Relaxed structures: P63/mmc Ti(0001) on Fm-3m SrF2(111)

13 cells of Ti(0001) on 7 of SrF2(111), with [52-70] along [2-31]; the film is strained by +2.2% and +2.2% in the plane and −1.4% along its normal. The learned potential PET-MAD placed the film on the substrate, for up to three pairs of terminations. DFT then relaxed up to 6 Å on each side of the interface, with the rest of the substrate held and the rest of the film rigid, and the same atoms of each slab alone.

The interface (F84Sr42Ti65), relaxed in r2SCAN+rVV10:
191
Lattice="-2.0414 10.6073 0 -8.1655 -7.0715 0 0 0 43.2" pbc="T T F"
F -6.12 -3.534 6.811
F -8.161 0.002 6.811
F -4.078 0.002 6.811
F -10.203 3.538 6.811
F -6.12 3.538 6.811
F -2.037 3.538 6.811
F -4.078 7.074 6.811
Sr -8.164 -2.358 7.626
Sr -4.081 -2.358 7.626
Sr -6.122 1.178 7.626
Sr -2.039 1.178 7.626
Sr -8.164 4.714 7.626
Sr -4.081 4.714 7.626
Sr -2.039 8.249 7.626
F -8.162 -4.715 8.465
F -6.12 -1.179 8.465
F -2.038 -1.179 8.465
F -8.162 2.357 8.465
F -4.079 2.357 8.465
F -6.12 5.893 8.465
F -2.038 5.893 8.465
F -8.164 -2.356 10.103
F -4.081 -2.356 10.103
F -6.123 1.18 10.103
F -2.04 1.18 10.103
F -8.164 4.716 10.103
F -4.081 4.716 10.103
F -2.04 8.252 10.103
Sr -8.168 -4.714 10.943
Sr -6.126 -1.178 10.943
Sr -2.043 -1.178 10.943
Sr -8.168 2.357 10.943
Sr -4.085 2.357 10.943
Sr -6.126 5.893 10.943
Sr -2.043 5.893 10.943
F -6.124 -3.536 11.779
F -8.165 0 11.779
F -4.083 0 11.779
F 0 0 11.779
F -6.124 3.536 11.779
F -2.041 3.536 11.779
F -4.083 7.072 11.779
F -8.165 -4.714 13.446
F -6.124 -1.179 13.446
F -2.041 -1.179 13.446
F -8.165 2.357 13.446
F -4.083 2.357 13.446
F -6.124 5.893 13.446
F -2.041 5.893 13.446
Sr -6.124 -3.536 14.279
Sr -8.165 0 14.279
Sr -4.083 0 14.279
Sr 0 0 14.279
Sr -6.124 3.536 14.279
Sr -2.041 3.536 14.279
Sr -4.083 7.072 14.279
F -8.165 -2.357 15.113
F -4.083 -2.357 15.113
F -6.124 1.179 15.113
F -2.041 1.179 15.113
F -8.165 4.714 15.113
F -4.083 4.714 15.113
F -2.041 8.25 15.113
F -6.124 -3.536 16.779
F -8.165 0 16.779
F -4.083 0 16.779
F 0 0 16.779
F -6.124 3.536 16.779
F -2.041 3.536 16.779
F -4.083 7.072 16.779
Sr -8.165 -2.357 17.613
Sr -4.083 -2.357 17.613
Sr -6.124 1.179 17.613
Sr -2.041 1.179 17.613
Sr -8.165 4.714 17.613
Sr -4.083 4.714 17.613
Sr -2.041 8.25 17.613
F -8.165 -4.714 18.446
F -6.124 -1.179 18.446
F -2.041 -1.179 18.446
F -8.165 2.357 18.446
F -4.083 2.357 18.446
F -6.124 5.893 18.446
F -2.041 5.893 18.446
F -8.165 -2.357 20.113
F -4.083 -2.357 20.113
F -6.124 1.179 20.113
F -2.041 1.179 20.113
F -8.165 4.714 20.113
F -4.083 4.714 20.113
F -2.041 8.25 20.113
Sr -8.158 -4.702 20.889
Sr -2.056 -1.176 20.932
Sr -8.15 2.328 20.946
Sr -6.096 5.887 20.945
Sr -6.124 -1.154 20.97
Sr -4.098 2.355 20.959
Sr -2.054 5.906 20.96
F -6.071 -3.516 21.727
F -10.18 3.518 21.706
F -2.071 3.542 21.741
F -8.2 -0.034 21.825
F -4.076 0.024 21.812
F -6.14 3.541 21.783
F -4.076 7.099 21.808
F -8.146 -4.678 23.291
F -2.054 -1.14 23.41
F -6.117 -1.069 23.485
F -8.048 2.262 23.464
F -4.167 2.397 23.503
F -5.979 5.828 23.482
F -2.139 5.872 23.517
Sr -8.12 -7.012 24.124
Sr -6.047 -3.512 24.177
Sr -2.01 3.51 24.213
Sr -6.207 3.549 24.338
Sr -8.236 -0.09 24.425
Sr -4.001 -0.003 24.391
Sr -4.073 7.209 24.378
F -8.111 -2.603 25.022
F -1.821 1.256 25.007
F -8.297 4.802 24.989
F -2.02 8.473 25.02
F -4.138 -2.41 25.172
F -5.892 0.811 25.851
F -4.174 5.325 26.219
Ti -7.921 -2.96 27.114
Ti -1.754 1.54 27.138
Ti -8.348 4.916 27.15
Ti -2.108 8.915 27.113
Ti -4.938 -3.178 27.384
Ti -6.31 -0.607 27.485
Ti -4.529 1.704 27.507
Ti -7.453 2.171 27.581
Ti -2.769 4.088 27.556
Ti -5.692 4.593 27.588
Ti -2.837 -0.94 27.685
Ti -3.768 6.865 27.696
Ti -9.139 -0.566 27.819
Ti -8.203 -6.63 29.25
Ti -6.455 -4.126 29.553
Ti -4.694 -1.577 29.616
Ti -1.14 3.168 29.572
Ti -5.584 6.354 29.623
Ti -7.6 -1.559 29.711
Ti -2.915 0.917 29.653
Ti -6.062 1.005 29.666
Ti -8.995 1.347 29.699
Ti -4.359 3.485 29.659
Ti -7.31 3.827 29.693
Ti -3.632 8.665 29.735
Ti -2.597 5.763 29.789
Ti -4.871 -3.395 31.923
Ti -7.855 -3.123 31.923
Ti -3.144 -0.947 31.923
Ti -6.127 -0.675 31.923
Ti -9.111 -0.403 31.923
Ti -1.417 1.501 31.923
Ti -4.4 1.773 31.923
Ti -7.384 2.045 31.923
Ti -2.673 4.221 31.923
Ti -5.656 4.493 31.923
Ti -8.64 4.764 31.923
Ti -3.929 6.94 31.923
Ti -2.202 9.388 31.923
Ti -8.168 -6.569 34.251
Ti -6.441 -4.121 34.251
Ti -4.713 -1.673 34.251
Ti -7.697 -1.401 34.251
Ti -2.986 0.774 34.251
Ti -5.97 1.046 34.251
Ti -8.953 1.319 34.251
Ti -1.259 3.222 34.251
Ti -4.242 3.494 34.251
Ti -7.226 3.766 34.251
Ti -2.515 5.942 34.251
Ti -5.499 6.214 34.251
Ti -3.771 8.662 34.251
Ti -4.879 -3.404 36.389
Ti -7.862 -3.132 36.389
Ti -3.151 -0.956 36.389
Ti -6.135 -0.684 36.389
Ti -9.118 -0.412 36.389
Ti -1.424 1.492 36.389
Ti -4.408 1.764 36.389
Ti -7.391 2.036 36.389
Ti -2.68 4.211 36.389
Ti -5.664 4.483 36.389
Ti -8.648 4.755 36.389
Ti -3.937 6.931 36.389
Ti -2.209 9.379 36.389

The strained slab of P63/mmc Ti(0001) alone (Ti65), relaxed in r2SCAN+rVV10:
65
Lattice="-2.0414 10.6073 0 -8.1655 -7.0715 0 0 0 22.4" pbc="T T F"
Ti -4.804 -3.374 6.766
Ti -7.784 -3.1 6.77
Ti -3.074 -0.923 6.769
Ti -6.059 -0.654 6.767
Ti -9.041 -0.381 6.768
Ti -1.348 1.523 6.768
Ti -4.33 1.796 6.77
Ti -7.312 2.068 6.769
Ti -2.602 4.247 6.768
Ti -5.588 4.515 6.766
Ti -8.569 4.786 6.771
Ti -3.859 6.963 6.771
Ti -2.136 9.412 6.767
Ti -8.101 -6.542 8.884
Ti -6.371 -4.094 8.885
Ti -4.646 -1.648 8.882
Ti -7.63 -1.373 8.885
Ti -2.918 0.802 8.885
Ti -5.901 1.071 8.884
Ti -8.887 1.347 8.882
Ti -1.192 3.248 8.883
Ti -4.175 3.524 8.883
Ti -7.155 3.793 8.885
Ti -2.446 5.97 8.886
Ti -5.432 6.241 8.883
Ti -3.703 8.689 8.885
Ti -4.795 -3.367 11.201
Ti -7.779 -3.095 11.201
Ti -3.068 -0.919 11.201
Ti -6.051 -0.647 11.201
Ti -9.035 -0.375 11.201
Ti -1.341 1.529 11.201
Ti -4.324 1.801 11.201
Ti -7.308 2.073 11.201
Ti -2.597 4.249 11.201
Ti -5.58 4.521 11.201
Ti -8.564 4.793 11.201
Ti -3.853 6.969 11.201
Ti -2.126 9.416 11.201
Ti -8.092 -6.541 13.529
Ti -6.365 -4.093 13.529
Ti -4.637 -1.645 13.529
Ti -7.621 -1.373 13.529
Ti -2.91 0.803 13.529
Ti -5.894 1.075 13.529
Ti -8.877 1.347 13.529
Ti -1.183 3.251 13.529
Ti -4.166 3.523 13.529
Ti -7.15 3.795 13.529
Ti -2.439 5.97 13.529
Ti -5.423 6.242 13.529
Ti -3.695 8.69 13.529
Ti -4.803 -3.376 15.667
Ti -7.786 -3.104 15.667
Ti -3.075 -0.928 15.667
Ti -6.059 -0.656 15.667
Ti -9.043 -0.384 15.667
Ti -1.348 1.52 15.667
Ti -4.332 1.792 15.667
Ti -7.315 2.064 15.667
Ti -2.604 4.24 15.667
Ti -5.588 4.512 15.667
Ti -8.572 4.784 15.667
Ti -3.861 6.959 15.667
Ti -2.133 9.407 15.667
